Relaxed structures from a DFT study of a free-standing (101) film of 5 cation layers cut from tetragonal (P42/nmc) ZrO2; indexed on a 3.6 × 3.6 × 5.2 Å cell, bare

They can include metastable forms, forms that only their symmetry keeps from distorting, and reference structures, such as a clean host or a free molecule. Many lattices were held, and may come from another functional. Learned potentials proposed many of the starting structures, and made any amorphous part.

A film (40 O and 20 Zr atoms), relaxed in r2SCAN+rVV10:
60
Lattice="7.1895 0 0 3.5947 6.3247 0 0 0 27.5" pbc="T T F"
O 3.589 0.242 7.018
O 7.179 0.242 7.019
O 5.383 3.74 7.216
O 8.979 3.738 7.218
Zr 3.587 4.684 7.837
Zr 7.181 4.685 7.837
Zr 1.789 1.425 7.956
Zr 5.384 1.42 7.955
O 3.587 2.315 8.521
O 7.18 2.316 8.52
O 5.384 5.873 8.773
O 8.978 5.871 8.774
O 3.587 4.467 9.926
O 7.181 4.467 9.927
O 1.788 1.682 10.173
O 5.384 1.68 10.174
Zr 3.587 2.578 10.769
Zr 7.18 2.579 10.769
Zr 5.384 5.696 10.834
Zr 8.979 5.696 10.835
O 3.585 0.257 11.408
O 7.181 0.256 11.409
O 5.383 3.802 11.675
O 8.979 3.802 11.675
O 3.587 2.381 12.868
O 7.181 2.382 12.867
O 5.383 5.947 13.156
O 8.977 5.948 13.155
Zr 3.584 0.503 13.733
Zr 7.179 0.503 13.733
Zr 5.381 3.629 13.766
Zr 8.976 3.629 13.766
O 3.583 4.51 14.343
O 7.179 4.51 14.344
O 1.789 1.751 14.631
O 5.385 1.751 14.632
O 3.589 0.332 15.824
O 7.185 0.331 15.824
O 5.38 3.877 16.09
O 8.975 3.876 16.091
Zr 1.779 1.555 16.729
Zr 5.373 1.555 16.729
Zr 3.583 4.762 16.665
Zr 7.178 4.762 16.666
O 3.577 2.453 17.324
O 7.171 2.453 17.324
O 5.392 5.992 17.574
O 8.985 5.992 17.572
O 3.599 4.587 18.725
O 7.196 4.586 18.726
O 1.778 1.82 18.978
O 5.372 1.818 18.978
Zr 3.558 2.712 19.544
Zr 7.153 2.71 19.543
Zr 5.387 5.775 19.662
Zr 8.982 5.774 19.662
O 3.584 0.395 20.282
O 7.18 0.396 20.281
O 5.413 3.893 20.48
O 9.011 3.893 20.482
